Relaxed structures from a DFT study of a neutral Al atom on Ge's site in clean Ge(001)-2×1

They can include metastable forms and reference structures, such as a clean host or a free molecule. Learned potentials proposed many of the starting structures, and made any amorphous part.

A slab (AlGe111H16), relaxed in r2SCAN+rVV10 with the first 32 atoms held:
128
Lattice="11.3144 0 0 0 11.3144 0 0 0 32.5" pbc="T T F"
H 3.415 0.586 6
H 9.072 0.586 6
H 5.071 2.242 6
H 10.728 2.242 6
H 0.586 3.415 6
H 6.244 3.415 6
H 2.242 5.071 6
H 7.899 5.071 6
H 3.415 6.244 6
H 9.072 6.244 6
H 5.071 7.899 6
H 10.728 7.899 6
H 0.586 9.072 6
H 6.244 9.072 6
H 2.242 10.728 6
H 7.899 10.728 6
Ge 4.243 1.414 7
Ge 9.9 1.414 7
Ge 1.414 4.243 7
Ge 7.072 4.243 7
Ge 4.243 7.072 7
Ge 9.9 7.072 7
Ge 1.414 9.9 7
Ge 7.072 9.9 7
Ge 0 0 8.414
Ge 5.657 0 8.414
Ge 2.829 2.829 8.414
Ge 8.486 2.829 8.414
Ge 0 5.657 8.414
Ge 5.657 5.657 8.414
Ge 2.829 8.486 8.414
Ge 8.486 8.486 8.414
Ge 1.414 1.414 9.818
Ge 7.071 1.415 9.824
Ge 4.243 4.243 9.821
Ge 9.9 4.243 9.818
Ge 1.415 7.071 9.824
Ge 7.072 7.072 9.818
Ge 4.243 9.9 9.818
Ge 9.9 9.9 9.823
Ge 2.828 0 11.23
Ge 8.486 0 11.24
Ge 0 2.828 11.23
Ge 5.655 2.831 11.239
Ge 2.831 5.655 11.239
Ge 8.486 5.658 11.23
Ge 0 8.486 11.24
Ge 5.658 8.486 11.23
Ge 4.237 1.413 12.645
Ge 9.903 1.419 12.646
Ge 1.413 4.237 12.645
Ge 7.073 4.249 12.645
Ge 4.249 7.073 12.645
Ge 9.896 7.068 12.647
Ge 1.419 9.903 12.646
Ge 7.068 9.896 12.646
Ge 0.009 0.01 14.065
Ge 2.824 2.824 14.07
Ge 8.485 2.833 14.062
Ge 11.309 5.647 14.061
Ge 5.667 5.667 14.069
Ge 2.833 8.485 14.062
Ge 8.481 8.481 14.067
Ge 5.647 11.309 14.061
Ge 1.415 1.415 15.5
Ge 7.063 1.415 15.456
Ge 4.246 4.247 15.46
Ge 9.897 4.24 15.484
Ge 1.414 7.064 15.457
Ge 7.077 7.076 15.502
Ge 4.241 9.897 15.484
Ge 9.903 9.904 15.456
Ge 8.483 0.003 16.868
Ge 5.656 2.83 16.877
Ge 11.304 2.832 16.922
Ge 2.83 5.657 16.878
Ge 8.497 5.653 16.922
Ge 0.002 8.484 16.868
Ge 5.654 8.497 16.923
Ge 2.833 11.304 16.921
Ge 4.244 1.436 18.303
Ge 9.872 1.394 18.31
Ge 1.436 4.244 18.303
Ge 7.051 4.241 18.304
Ge 4.242 7.051 18.305
Ge 9.927 7.093 18.311
Ge 1.394 9.872 18.31
Ge 7.093 9.927 18.311
Ge 5.712 0.07 19.734
Ge 2.847 2.847 19.739
Ge 8.461 2.818 19.737
Ge 5.59 5.589 19.735
Ge 0.07 5.712 19.734
Ge 2.817 8.461 19.737
Ge 8.504 8.504 19.739
Ge 11.25 11.249 19.735
Ge 1.384 1.388 21.009
Ge 9.928 4.272 21.034
Ge 7.039 7.043 21.01
Ge 4.267 9.933 21.034
Ge 9.875 9.873 21.247
Ge 7.091 1.445 21.264
Al 4.216 4.213 21.256
Ge 1.447 7.089 21.264
Ge 2.827 0.014 22.435
Ge 0.009 2.831 22.434
Ge 8.469 5.654 22.431
Ge 5.648 8.474 22.43
Ge 5.651 2.827 22.733
Ge 2.83 5.648 22.732
Ge 0.001 8.486 22.712
Ge 8.488 11.312 22.712
Ge 4.292 1.252 24.049
Ge 10.06 1.388 24.03
Ge 1.258 4.283 24.045
Ge 7.053 4.369 24.045
Ge 9.932 6.906 24.027
Ge 4.372 7.048 24.045
Ge 6.91 9.923 24.024
Ge 1.392 10.057 24.03
Ge 2.133 2.124 24.824
Ge 9.206 3.534 24.843
Ge 7.781 7.773 24.811
Ge 3.539 9.201 24.843
Ge 0.442 0.438 25.648
Ge 6.097 6.093 25.642
Ge 10.878 5.218 25.665
Ge 5.226 10.87 25.666

A slab (AlGe111H16), relaxed in r2SCAN+rVV10 with the first 32 atoms held:
128
Lattice="11.3144 0 0 0 11.3144 0 0 0 32.5" pbc="T T F"
H 3.415 0.586 6
H 9.072 0.586 6
H 5.071 2.242 6
H 10.728 2.242 6
H 0.586 3.415 6
H 6.244 3.415 6
H 2.242 5.071 6
H 7.899 5.071 6
H 3.415 6.244 6
H 9.072 6.244 6
H 5.071 7.899 6
H 10.728 7.899 6
H 0.586 9.072 6
H 6.244 9.072 6
H 2.242 10.728 6
H 7.899 10.728 6
Ge 4.243 1.414 7
Ge 9.9 1.414 7
Ge 1.414 4.243 7
Ge 7.072 4.243 7
Ge 4.243 7.072 7
Ge 9.9 7.072 7
Ge 1.414 9.9 7
Ge 7.072 9.9 7
Ge 0 0 8.414
Ge 5.657 0 8.414
Ge 2.829 2.829 8.414
Ge 8.486 2.829 8.414
Ge 0 5.657 8.414
Ge 5.657 5.657 8.414
Ge 2.829 8.486 8.414
Ge 8.486 8.486 8.414
Ge 1.414 1.414 9.817
Ge 7.072 1.414 9.825
Ge 4.243 4.243 9.825
Ge 9.9 4.243 9.817
Ge 1.414 7.072 9.825
Ge 7.071 7.071 9.816
Ge 4.243 9.9 9.817
Ge 9.9 9.9 9.825
Ge 2.829 0.001 11.228
Ge 8.486 0 11.242
Ge 0 2.829 11.228
Ge 5.657 2.828 11.242
Ge 2.828 5.657 11.242
Ge 8.484 5.658 11.227
Ge 0 8.486 11.242
Ge 5.658 8.484 11.227
Ge 4.237 1.408 12.647
Ge 9.906 1.421 12.646
Ge 1.408 4.237 12.647
Ge 7.076 4.249 12.645
Ge 4.249 7.077 12.646
Ge 9.892 7.068 12.645
Ge 1.421 9.906 12.646
Ge 7.067 9.892 12.644
Ge 0.011 0.011 14.064
Ge 2.823 2.824 14.065
Ge 8.492 2.837 14.064
Ge 11.299 5.647 14.062
Ge 5.668 5.668 14.066
Ge 2.837 8.492 14.064
Ge 8.48 8.48 14.068
Ge 5.647 11.299 14.062
Ge 7.07 1.407 15.443
Ge 1.406 7.071 15.443
Ge 1.417 1.417 15.499
Ge 4.246 4.247 15.452
Ge 9.892 4.246 15.502
Ge 7.074 7.074 15.503
Ge 4.246 9.892 15.502
Ge 9.905 9.906 15.453
Ge 8.483 0.001 16.863
Ge 5.665 2.824 16.853
Ge 11.311 2.83 16.929
Ge 2.823 5.666 16.854
Ge 8.483 5.661 16.946
Ge -0.001 8.483 16.863
Ge 5.661 8.483 16.946
Ge 2.831 11.311 16.929
Ge 4.274 1.436 18.297
Ge 9.874 1.393 18.307
Ge 7.025 4.222 18.308
Ge 1.436 4.275 18.297
Ge 4.222 7.026 18.309
Ge 9.911 7.122 18.318
Ge 1.393 9.874 18.307
Ge 7.122 9.912 18.318
Ge 5.725 0.053 19.723
Ge 2.845 2.845 19.712
Ge 8.467 2.823 19.731
Ge 0.053 5.724 19.723
Ge 2.822 8.468 19.731
Ge 11.263 11.263 19.734
Ge 5.603 5.602 19.752
Ge 8.485 8.486 19.786
Ge 1.4 1.404 21.006
Ge 9.931 4.275 21.033
Ge 4.269 9.936 21.032
Al 7.02 7.026 21.101
Ge 7.101 1.437 21.24
Ge 4.213 4.21 21.216
Ge 1.439 7.099 21.24
Ge 9.884 9.882 21.234
Ge 2.82 0.018 22.409
Ge 0.013 2.825 22.409
Ge 8.519 5.626 22.489
Ge 5.619 8.525 22.489
Ge 5.646 2.824 22.691
Ge 2.826 5.643 22.69
Ge 0 8.483 22.707
Ge 8.486 11.311 22.707
Ge 4.285 1.245 24.02
Ge 10.052 1.414 23.989
Ge 1.25 4.277 24.018
Ge 1.421 10.047 23.987
Ge 7.021 4.373 24.057
Ge 9.97 6.906 24.074
Ge 4.378 7.013 24.057
Ge 6.913 9.961 24.07
Ge 2.134 2.126 24.768
Ge 9.16 3.545 24.846
Ge 7.806 7.797 24.797
Ge 3.553 9.153 24.843
Ge 0.451 0.444 25.594
Ge 6.119 6.112 25.641
Ge 10.915 5.213 25.706
Ge 5.221 10.907 25.705

A slab (AlGe111H16), relaxed in r2SCAN+rVV10 with the first 32 atoms held:
128
Lattice="11.3144 0 0 0 11.3144 0 0 0 32.5" pbc="T T F"
H 3.415 0.586 6
H 9.072 0.586 6
H 5.071 2.242 6
H 10.728 2.242 6
H 0.586 3.415 6
H 6.244 3.415 6
H 2.242 5.071 6
H 7.899 5.071 6
H 3.415 6.244 6
H 9.072 6.244 6
H 5.071 7.899 6
H 10.728 7.899 6
H 0.586 9.072 6
H 6.244 9.072 6
H 2.242 10.728 6
H 7.899 10.728 6
Ge 4.243 1.414 7
Ge 9.9 1.414 7
Ge 1.414 4.243 7
Ge 7.072 4.243 7
Ge 4.243 7.072 7
Ge 9.9 7.072 7
Ge 1.414 9.9 7
Ge 7.072 9.9 7
Ge 0 0 8.414
Ge 5.657 0 8.414
Ge 2.829 2.829 8.414
Ge 8.486 2.829 8.414
Ge 0 5.657 8.414
Ge 5.657 5.657 8.414
Ge 2.829 8.486 8.414
Ge 8.486 8.486 8.414
Ge 1.413 1.414 9.818
Ge 7.071 1.417 9.823
Ge 4.245 4.242 9.823
Ge 9.898 4.244 9.817
Ge 1.416 7.072 9.824
Ge 7.072 7.069 9.817
Ge 4.243 9.899 9.818
Ge 9.9 9.901 9.824
Ge 2.828 0 11.231
Ge 8.486 0.005 11.24
Ge 5.658 2.829 11.247
Ge 11.31 2.829 11.227
Ge 2.834 5.658 11.24
Ge 8.485 5.657 11.234
Ge 0 8.486 11.243
Ge 5.657 8.481 11.227
Ge 4.236 1.408 12.65
Ge 1.41 4.238 12.633
Ge 9.896 7.069 12.649
Ge 1.42 9.905 12.649
Ge 7.067 9.894 12.633
Ge 9.901 1.425 12.651
Ge 7.077 4.247 12.653
Ge 4.253 7.073 12.651
Ge 0.008 0.013 14.069
Ge 2.814 2.828 14.06
Ge 8.489 2.835 14.082
Ge 11.313 5.643 14.058
Ge 5.669 5.666 14.081
Ge 2.836 8.489 14.071
Ge 8.477 8.49 14.061
Ge 5.651 11.293 14.058
Ge 1.415 1.42 15.502
Ge 7.045 1.407 15.45
Ge 4.245 4.225 15.452
Ge 9.899 4.264 15.498
Ge 1.412 7.064 15.455
Ge 7.098 7.074 15.499
Ge 4.243 9.894 15.502
Ge 9.901 9.908 15.456
Ge 8.482 0.009 16.868
Ge 5.665 2.834 16.871
Ge 11.304 2.832 16.934
Ge 2.837 5.654 16.867
Ge 8.487 5.656 16.944
Ge 0.007 8.494 16.87
Ge 5.66 8.475 16.934
Ge 2.827 11.312 16.938
Ge 4.268 1.44 18.288
Ge 9.871 1.395 18.325
Al 7.052 4.22 18.315
Ge 1.438 4.265 18.307
Ge 4.219 7.045 18.323
Ge 9.927 7.1 18.289
Ge 1.394 9.878 18.308
Ge 7.096 9.922 18.308
Ge 5.719 0.067 19.728
Ge 2.851 2.844 19.731
Ge 5.585 5.587 19.742
Ge 0.051 5.714 19.728
Ge 2.809 8.471 19.738
Ge 8.497 8.49 19.733
Ge 11.253 11.25 19.734
Ge 8.467 2.808 19.754
Ge 1.386 1.392 21.027
Ge 9.936 4.254 21.04
Ge 7.017 7.046 21.033
Ge 4.275 9.929 21.03
Ge 1.434 7.089 21.248
Ge 9.867 9.87 21.248
Ge 7.113 1.426 21.258
Ge 4.205 4.236 21.256
Ge 2.827 0.002 22.428
Ge 8.481 5.658 22.425
Ge 0.018 2.832 22.456
Ge 5.66 8.502 22.454
Ge 5.651 2.824 22.698
Ge 2.815 5.655 22.729
Ge 11.31 8.481 22.71
Ge 8.48 11.3 22.729
Ge 4.265 1.265 24.028
Ge 10.058 1.377 24.036
Ge 7.04 4.389 24.021
Ge 9.92 6.914 24.033
Ge 4.396 7.039 24.038
Ge 1.387 10.053 24.023
Ge 1.26 4.281 24.071
Ge 6.918 9.93 24.066
Ge 2.129 2.137 24.835
Ge 9.179 3.519 24.818
Ge 7.781 7.777 24.834
Ge 3.528 9.182 24.822
Ge 6.094 6.079 25.648
Ge 0.443 0.43 25.654
Ge 10.85 5.216 25.659
Ge 5.203 10.884 25.658

A slab (AlGe111H16), relaxed in r2SCAN+rVV10 with the first 32 atoms held:
128
Lattice="11.3144 0 0 0 11.3144 0 0 0 32.5" pbc="T T F"
H 3.415 0.586 6
H 9.072 0.586 6
H 5.071 2.242 6
H 10.728 2.242 6
H 0.586 3.415 6
H 6.244 3.415 6
H 2.242 5.071 6
H 7.899 5.071 6
H 3.415 6.244 6
H 9.072 6.244 6
H 5.071 7.899 6
H 10.728 7.899 6
H 0.586 9.072 6
H 6.244 9.072 6
H 2.242 10.728 6
H 7.899 10.728 6
Ge 4.243 1.414 7
Ge 9.9 1.414 7
Ge 1.414 4.243 7
Ge 7.072 4.243 7
Ge 4.243 7.072 7
Ge 9.9 7.072 7
Ge 1.414 9.9 7
Ge 7.072 9.9 7
Ge 0 0 8.414
Ge 5.657 0 8.414
Ge 2.829 2.829 8.414
Ge 8.486 2.829 8.414
Ge 0 5.657 8.414
Ge 5.657 5.657 8.414
Ge 2.829 8.486 8.414
Ge 8.486 8.486 8.414
Ge 1.414 1.414 9.819
Ge 7.071 1.408 9.819
Ge 4.242 4.242 9.829
Ge 9.907 4.244 9.812
Ge 1.408 7.071 9.819
Ge 7.072 7.072 9.822
Ge 4.244 9.907 9.812
Ge 9.9 9.9 9.825
Ge 2.831 0.002 11.238
Ge 0.002 2.831 11.238
Ge 5.675 2.828 11.244
Ge 8.487 5.639 11.231
Ge 2.828 5.675 11.244
Ge 5.639 8.487 11.231
Ge 11.312 8.483 11.251
Ge 8.483 11.312 11.251
Ge 7.072 4.253 12.644
Ge 4.252 7.073 12.644
Ge 4.239 1.419 12.65
Ge 9.908 1.416 12.651
Ge 1.419 4.239 12.65
Ge 9.884 7.066 12.651
Ge 1.416 9.908 12.651
Ge 7.066 9.884 12.65
Ge 0.01 0.01 14.077
Ge 2.821 2.822 14.093
Ge 8.487 2.837 14.057
Ge 11.304 5.647 14.069
Al 5.67 5.67 14.079
Ge 2.836 8.487 14.057
Ge 8.481 8.482 14.095
Ge 5.647 11.304 14.069
Ge 1.413 1.413 15.502
Ge 7.063 1.419 15.455
Ge 4.247 4.248 15.451
Ge 9.888 4.244 15.5
Ge 1.418 7.063 15.455
Ge 7.074 7.074 15.504
Ge 4.244 9.888 15.5
Ge 9.908 9.909 15.455
Ge 8.481 0.004 16.869
Ge 5.633 2.825 16.873
Ge 11.312 2.833 16.936
Ge 2.825 5.634 16.874
Ge 8.491 5.679 16.942
Ge 0.002 8.482 16.869
Ge 5.679 8.491 16.942
Ge 2.833 11.311 16.936
Ge 4.27 1.428 18.325
Ge 9.873 1.394 18.311
Ge 7.047 4.219 18.299
Ge 1.428 4.271 18.325
Ge 4.22 7.047 18.299
Ge 9.935 7.091 18.325
Ge 1.394 9.873 18.31
Ge 7.091 9.936 18.325
Ge 2.844 2.844 19.739
Ge 8.463 2.816 19.735
Ge 5.597 5.597 19.727
Ge 2.815 8.464 19.735
Ge 8.504 8.505 19.738
Ge 11.255 11.254 19.731
Ge 5.717 0.061 19.755
Ge 0.061 5.717 19.755
Ge 1.383 1.388 21.036
Ge 9.917 4.272 21.042
Ge 7.041 7.046 21.032
Ge 4.266 9.923 21.042
Ge 7.097 1.444 21.263
Ge 4.221 4.219 21.253
Ge 1.446 7.095 21.263
Ge 9.878 9.876 21.255
Ge 2.823 0 22.438
Ge 11.308 2.828 22.437
Ge 8.476 5.661 22.44
Ge 5.653 8.482 22.439
Ge 8.489 0 22.715
Ge 5.658 2.833 22.719
Ge 2.835 5.655 22.719
Ge 0.003 8.487 22.716
Ge 4.274 1.257 24.038
Ge 10.056 1.382 24.044
Ge 1.264 4.264 24.034
Ge 7.044 4.397 24.047
Ge 9.932 6.915 24.037
Ge 4.402 7.037 24.048
Ge 6.922 9.922 24.033
Ge 1.389 10.052 24.043
Ge 2.134 2.125 24.826
Ge 9.187 3.524 24.825
Ge 7.794 7.784 24.828
Ge 3.531 9.18 24.825
Ge 10.879 5.213 25.647
Ge 5.222 10.869 25.646
Ge 0.443 0.438 25.656
Ge 6.103 6.097 25.663

A slab (AlGe111H16, net moment 1 μB), relaxed in r2SCAN+rVV10 with the first 32 atoms held:
128
Lattice="11.3144 0 0 0 11.3144 0 0 0 32.5" pbc="T T F"
H 3.415 0.586 6
H 9.072 0.586 6
H 5.071 2.242 6
H 10.728 2.242 6
H 0.586 3.415 6
H 6.244 3.415 6
H 2.242 5.071 6
H 7.899 5.071 6
H 3.415 6.244 6
H 9.072 6.244 6
H 5.071 7.899 6
H 10.728 7.899 6
H 0.586 9.072 6
H 6.244 9.072 6
H 2.242 10.728 6
H 7.899 10.728 6
Ge 4.243 1.414 7
Ge 9.9 1.414 7
Ge 1.414 4.243 7
Ge 7.072 4.243 7
Ge 4.243 7.072 7
Ge 9.9 7.072 7
Ge 1.414 9.9 7
Ge 7.072 9.9 7
Ge 0 0 8.414
Ge 5.657 0 8.414
Ge 2.829 2.829 8.414
Ge 8.486 2.829 8.414
Ge 0 5.657 8.414
Ge 5.657 5.657 8.414
Ge 2.829 8.486 8.414
Ge 8.486 8.486 8.414
Ge 1.414 1.415 9.819
Ge 7.072 1.413 9.824
Ge 4.243 4.243 9.823
Ge 9.9 4.243 9.819
Ge 1.415 7.071 9.824
Ge 7.071 7.072 9.818
Ge 4.242 9.9 9.819
Ge 9.9 9.9 9.824
Ge 2.828 0.001 11.228
Ge 8.487 -0.001 11.238
Ge 0 2.83 11.228
Ge 5.657 2.828 11.235
Ge 2.829 5.657 11.238
Ge 8.484 5.657 11.227
Ge 0 8.486 11.237
Ge 5.657 8.487 11.227
Ge 4.24 1.411 12.643
Ge 9.906 1.418 12.644
Ge 1.411 4.239 12.646
Ge 7.074 4.245 12.643
Ge 4.249 7.075 12.645
Ge 9.896 7.067 12.643
Ge 1.418 9.904 12.645
Ge 7.068 9.896 12.646
Ge 0.004 0.004 14.06
Ge 2.822 2.819 14.058
Ge 8.494 2.836 14.056
Ge 5.661 5.659 14.059
Ge 11.31 5.656 14.058
Ge 2.839 8.495 14.057
Ge 8.477 8.475 14.058
Ge 5.654 11.313 14.057
Ge 1.419 1.406 15.49
Ge 7.074 1.419 15.453
Ge 4.237 4.241 15.455
Ge 9.905 4.242 15.485
Ge 1.417 7.079 15.451
Ge 7.074 7.06 15.489
Ge 4.249 9.903 15.488
Ge 9.894 9.899 15.452
Ge 8.481 0 16.861
Ge 0.003 2.825 16.903
Ge 5.657 2.833 16.859
Ge 8.492 5.649 16.913
Ge 2.819 5.659 16.86
Ge 0.002 8.495 16.859
Ge 5.659 8.481 16.903
Ge 2.836 11.312 16.918
Ge 4.273 1.43 18.302
Ge 9.89 1.393 18.291
Ge 7.061 4.216 18.304
Ge 1.43 4.251 18.298
Ge 4.226 7.051 18.289
Ge 9.934 7.085 18.292
Ge 1.402 9.878 18.309
Ge 7.09 9.906 18.296
Ge 5.69 0.015 19.717
Ge 8.436 2.75 19.715
Ge 2.892 2.894 19.713
Ge 5.628 5.634 19.7
Ge 0.017 5.668 19.722
Ge 2.782 8.426 19.723
Ge 8.547 8.523 19.704
Ge 11.305 11.31 19.724
Ge 1.438 1.462 21.04
Ge 9.838 4.244 21.03
Ge 7.067 7.107 21.008
Ge 4.192 9.912 21.031
Ge 7.045 1.397 21.23
Ge 4.308 4.231 21.216
Ge 1.41 7.029 21.239
Ge 9.939 9.902 21.213
Ge 11.296 2.895 22.438
Ge 8.443 5.68 22.442
Ge 5.644 8.518 22.396
Ge 2.798 0.019 22.474
Ge 2.892 5.631 22.643
Ge 8.469 11.275 22.629
Al 5.64 2.777 22.713
Ge 0.016 8.475 22.663
Ge 9.989 1.402 23.942
Ge 1.587 4.037 24.021
Ge 7.165 4.199 24.044
Ge 9.769 7.107 23.983
Ge 4.308 7.162 23.977
Ge 7.116 9.731 24.013
Ge 1.618 9.751 24.033
Ge 4.13 1.38 24.08
Ge 0.802 0.582 24.821
Ge 10.848 5.064 24.751
Ge 6.464 6.373 24.837
Ge 4.957 10.537 24.825
Ge 9.153 3.356 25.191
Ge 8.13 8.085 25.639
Ge 3.318 8.793 25.621
Ge 2.412 2.298 25.667

A slab (AlGe111H16), relaxed in r2SCAN+rVV10 with the first 32 atoms held:
128
Lattice="11.3144 0 0 0 11.3144 0 0 0 32.5" pbc="T T F"
H 3.415 0.586 6
H 9.072 0.586 6
H 5.071 2.242 6
H 10.728 2.242 6
H 0.586 3.415 6
H 6.244 3.415 6
H 2.242 5.071 6
H 7.899 5.071 6
H 3.415 6.244 6
H 9.072 6.244 6
H 5.071 7.899 6
H 10.728 7.899 6
H 0.586 9.072 6
H 6.244 9.072 6
H 2.242 10.728 6
H 7.899 10.728 6
Ge 4.243 1.414 7
Ge 9.9 1.414 7
Ge 1.414 4.243 7
Ge 7.072 4.243 7
Ge 4.243 7.072 7
Ge 9.9 7.072 7
Ge 1.414 9.9 7
Ge 7.072 9.9 7
Ge 0 0 8.414
Ge 5.657 0 8.414
Ge 2.829 2.829 8.414
Ge 8.486 2.829 8.414
Ge 0 5.657 8.414
Ge 5.657 5.657 8.414
Ge 2.829 8.486 8.414
Ge 8.486 8.486 8.414
Ge 1.415 1.414 9.817
Ge 7.071 1.414 9.824
Ge 4.243 4.243 9.824
Ge 9.899 4.243 9.818
Ge 1.414 7.072 9.824
Ge 7.072 7.071 9.818
Ge 4.243 9.9 9.817
Ge 9.9 9.9 9.824
Ge 2.829 0 11.229
Ge 8.486 0 11.241
Ge 0 2.828 11.227
Ge 5.657 2.829 11.242
Ge 2.829 5.657 11.241
Ge 8.486 5.657 11.23
Ge 0 8.486 11.242
Ge 5.657 8.487 11.227
Ge 4.237 1.409 12.647
Ge 9.906 1.419 12.644
Ge 1.408 4.237 12.644
Ge 7.075 4.249 12.648
Ge 4.249 7.077 12.644
Ge 9.896 7.065 12.648
Ge 1.42 9.905 12.647
Ge 7.066 9.895 12.645
Ge 0.004 0.005 14.065
Ge 2.817 2.82 14.064
Ge 8.498 2.84 14.062
Ge 11.312 5.649 14.066
Ge 5.659 5.665 14.066
Ge 2.84 8.495 14.063
Ge 8.473 8.474 14.062
Ge 5.653 11.31 14.065
Ge 7.077 1.42 15.449
Ge 9.895 9.894 15.449
Ge 1.409 1.414 15.497
Ge 4.233 4.244 15.452
Ge 9.903 4.245 15.5
Ge 1.424 7.07 15.452
Ge 7.069 7.068 15.5
Ge 4.248 9.901 15.497
Ge 2.828 0 16.925
Ge 8.485 -0.001 16.861
Ge -0.001 2.829 16.935
Ge 5.661 2.839 16.855
Ge 2.828 5.657 16.88
Ge 8.486 5.657 16.935
Ge 5.658 8.484 16.935
Ge 11.31 8.475 16.855
Ge 4.271 1.447 18.287
Ge 9.871 1.39 18.305
Ge 7.045 4.222 18.312
Ge 1.425 4.273 18.322
Ge 4.231 7.042 18.323
Ge 9.927 7.092 18.312
Ge 1.386 9.868 18.288
Ge 7.101 9.923 18.306
Ge 5.673 0.028 19.715
Ge 8.435 2.782 19.737
Ge 2.898 2.888 19.723
Ge 2.759 8.426 19.724
Ge 8.536 8.531 19.738
Ge 11.298 11.285 19.716
Ge 11.292 5.649 19.768
Ge 5.68 5.665 19.766
Ge 1.443 1.427 20.997
Ge 4.214 9.888 20.997
Ge 9.799 4.242 21.097
Ge 7.172 7.071 21.098
Ge 7.047 1.393 21.237
Ge 4.276 4.272 21.241
Ge 1.379 7.043 21.243
Ge 9.926 9.919 21.239
Ge 2.828 0 22.416
Ge 0.007 2.817 22.374
Ge 5.648 8.496 22.374
Ge 8.487 0 22.694
Ge 5.638 2.809 22.716
Ge 2.828 5.657 22.693
Al 8.484 5.655 22.676
Ge 0.019 8.506 22.721
Ge 4.041 1.461 24.019
Ge 9.905 1.561 23.991
Ge 1.376 4.11 23.954
Ge 4.277 7.207 23.955
Ge 7.066 9.752 23.988
Ge 1.616 9.856 24.022
Ge 7.147 4.084 24.18
Ge 9.822 7.226 24.179
Ge 0.732 0.697 24.782
Ge 10.585 5.068 24.819
Ge 6.379 6.239 24.821
Ge 4.928 10.623 24.781
Ge 2.347 2.447 25.614
Ge 3.316 8.874 25.615
Ge 8.997 3.244 25.665
Ge 7.97 8.064 25.659

A slab (AlGe111H16), relaxed in r2SCAN+rVV10 with the first 32 atoms held:
128
Lattice="11.3144 0 0 0 11.3144 0 0 0 32.5" pbc="T T F"
H 3.415 0.586 6
H 9.072 0.586 6
H 5.071 2.242 6
H 10.728 2.242 6
H 0.586 3.415 6
H 6.244 3.415 6
H 2.242 5.071 6
H 7.899 5.071 6
H 3.415 6.244 6
H 9.072 6.244 6
H 5.071 7.899 6
H 10.728 7.899 6
H 0.586 9.072 6
H 6.244 9.072 6
H 2.242 10.728 6
H 7.899 10.728 6
Ge 4.243 1.414 7
Ge 9.9 1.414 7
Ge 1.414 4.243 7
Ge 7.072 4.243 7
Ge 4.243 7.072 7
Ge 9.9 7.072 7
Ge 1.414 9.9 7
Ge 7.072 9.9 7
Ge 0 0 8.414
Ge 5.657 0 8.414
Ge 2.829 2.829 8.414
Ge 8.486 2.829 8.414
Ge 0 5.657 8.414
Ge 5.657 5.657 8.414
Ge 2.829 8.486 8.414
Ge 8.486 8.486 8.414
Ge 1.414 1.414 9.818
Ge 7.071 1.415 9.824
Ge 4.243 4.243 9.821
Ge 9.9 4.243 9.818
Ge 1.415 7.071 9.824
Ge 7.072 7.072 9.818
Ge 4.243 9.9 9.818
Ge 9.9 9.9 9.823
Ge 2.828 0 11.23
Ge 8.486 0 11.24
Ge 0 2.828 11.23
Ge 5.655 2.83 11.239
Ge 2.83 5.655 11.239
Ge 8.486 5.657 11.23
Ge 0 8.486 11.24
Ge 5.657 8.486 11.231
Ge 4.237 1.412 12.645
Ge 9.904 1.418 12.646
Ge 1.412 4.237 12.645
Ge 7.073 4.249 12.645
Ge 4.249 7.073 12.645
Ge 9.897 7.067 12.646
Ge 1.418 9.904 12.646
Ge 7.067 9.897 12.647
Ge 0.005 0.005 14.066
Ge 5.652 0.001 14.062
Ge 2.819 2.818 14.069
Ge 8.49 2.839 14.061
Ge 0 5.653 14.062
Ge 5.662 5.662 14.07
Ge 2.838 8.491 14.061
Ge 8.476 8.476 14.065
Ge 1.409 1.409 15.501
Ge 7.07 1.422 15.457
Ge 4.239 4.239 15.459
Ge 9.903 4.245 15.484
Ge 1.421 7.071 15.457
Ge 7.071 7.071 15.501
Ge 4.245 9.903 15.484
Ge 9.897 9.897 15.455
Ge 8.483 0.002 16.866
Ge 5.655 2.829 16.878
Ge 11.303 2.832 16.922
Ge 2.829 5.655 16.876
Ge 8.496 5.653 16.922
Ge 0.002 8.485 16.869
Ge 5.653 8.496 16.922
Ge 2.831 11.304 16.923
Ge 4.243 1.436 18.306
Ge 9.873 1.392 18.31
Ge 1.436 4.244 18.303
Ge 7.05 4.241 18.304
Ge 4.241 7.049 18.302
Ge 9.927 7.092 18.311
Ge 1.394 9.873 18.313
Ge 7.092 9.928 18.309
Ge 5.669 0.025 19.736
Ge 8.417 2.771 19.732
Ge 2.893 2.896 19.736
Ge 5.635 5.637 19.738
Ge 0.027 5.669 19.734
Ge 2.775 8.414 19.734
Ge 8.548 8.55 19.736
Ge 11.294 11.296 19.74
Ge 1.442 1.445 21.012
Ge 9.873 4.215 21.029
Ge 7.094 7.099 21.008
Ge 4.216 9.87 21.034
Ge 9.924 9.925 21.248
Ge 7.041 1.395 21.264
Al 4.269 4.27 21.257
Ge 1.395 7.039 21.264
Ge 2.833 0.012 22.428
Ge 0.012 2.837 22.432
Ge 8.474 5.654 22.423
Ge 5.655 8.475 22.436
Ge 8.487 0 22.715
Ge 5.657 2.835 22.733
Ge 2.835 5.658 22.735
Ge 11.312 8.485 22.712
Ge 4.118 1.426 24.042
Ge 9.867 1.586 24.031
Ge 7.231 4.204 24.039
Ge 9.746 7.08 24.021
Ge 7.099 9.738 24.033
Ge 1.574 9.879 24.025
Ge 1.44 4.111 24.051
Ge 4.192 7.236 24.05
Ge 0.704 0.715 24.811
Ge 10.599 4.936 24.848
Ge 6.356 6.364 24.819
Ge 4.952 10.59 24.848
Ge 2.394 2.381 25.64
Ge 8.054 8.037 25.641
Ge 8.913 3.265 25.674
Ge 3.256 8.93 25.669
